Relaxed point defects in Hf2Ti3N4 (P-3m1)

Each is one defect in a periodic cell, named by the atoms that it adds and removes. Nearby atoms may have rearranged, and its site needn't be the most stable one. Unless it was free, the lattice is the bulk crystal's, which may come from another functional.

One interstitial Cu atom (CuHf18N36Ti27), relaxed in r2SCAN with the lattice free:
82
Lattice="-4.6641 -8.0784 0 0 16.1568 0 0 26.928 -12.4956" pbc="T T T"
Ti -3.122 21.56 -12.492
Ti -1.573 24.243 -12.492
Ti -3.122 26.925 -12.492
Ti -0.024 26.925 -12.492
Ti -1.573 29.629 -12.48
Ti -3.139 32.321 -12.492
Ti -0.006 32.321 -12.492
Ti -0.024 37.717 -12.492
N -3.129 19.756 -11.284
N -1.573 22.449 -11.275
N -3.126 25.14 -11.275
N -0.019 25.14 -11.275
N -1.573 27.831 -11.283
N -3.129 30.527 -11.283
N -0.016 30.527 -11.283
N -1.573 33.217 -11.284
N -0.017 35.913 -11.284
Hf -3.123 17.962 -9.957
Hf -1.573 20.647 -9.957
Hf -3.12 28.735 -9.966
Hf -0.025 28.735 -9.966
Hf -1.573 31.416 -9.966
Hf -0.023 34.119 -9.957
Hf -3.13 23.344 -9.947
Hf -0.015 23.344 -9.947
Hf -1.573 26.042 -9.947
N -1.573 18.857 -8.676
N -3.149 16.159 -8.639
N -3.121 21.571 -8.639
N -0.024 21.571 -8.639
N -4.661 24.238 -8.639
N -1.573 24.243 -8.617
N -3.112 26.92 -8.639
N -0.033 26.92 -8.639
N -1.573 29.629 -8.643
Ti -4.547 11.755 -7.555
Ti -1.573 16.906 -7.555
Ti -3.263 19.833 -7.555
Ti -3.114 14.362 -7.43
Ti -1.573 22.479 -7.435
Ti -3.101 25.125 -7.435
Ti -0.045 25.125 -7.435
Ti -1.573 27.848 -7.43
Ti -0.031 30.519 -7.43
Cu -1.573 18.857 -6.245
Ti -3.114 7.196 -5.059
Ti -1.573 9.866 -5.059
Ti -3.101 12.59 -5.054
Ti -0.045 12.59 -5.054
Ti -1.573 15.236 -5.054
Ti -0.031 23.353 -5.059
Ti -4.547 9.803 -4.934
Ti -3.263 17.882 -4.934
Ti -1.573 20.809 -4.934
N -3.149 5.399 -3.851
N -3.112 10.795 -3.851
N -0.033 10.795 -3.851
N -4.661 13.477 -3.851
N -1.573 13.472 -3.872
N -3.121 16.143 -3.851
N -0.024 16.143 -3.851
N -1.573 8.086 -3.846
N -1.573 18.857 -3.813
Hf -3.123 3.596 -2.532
Hf -1.573 6.299 -2.523
Hf -3.12 8.98 -2.523
Hf -0.025 8.98 -2.523
Hf -1.573 11.673 -2.542
Hf -3.13 14.371 -2.542
Hf -0.015 14.371 -2.542
Hf -1.573 17.067 -2.532
Hf -0.023 19.752 -2.532
N -3.129 1.802 -1.205
N -1.573 4.497 -1.205
N -3.129 7.187 -1.206
N -0.016 7.187 -1.206
N -1.573 9.884 -1.206
N -3.126 12.575 -1.214
N -0.019 12.575 -1.214
N -1.573 15.265 -1.214
N -0.017 17.959 -1.205
Ti -1.573 8.086 -0.009
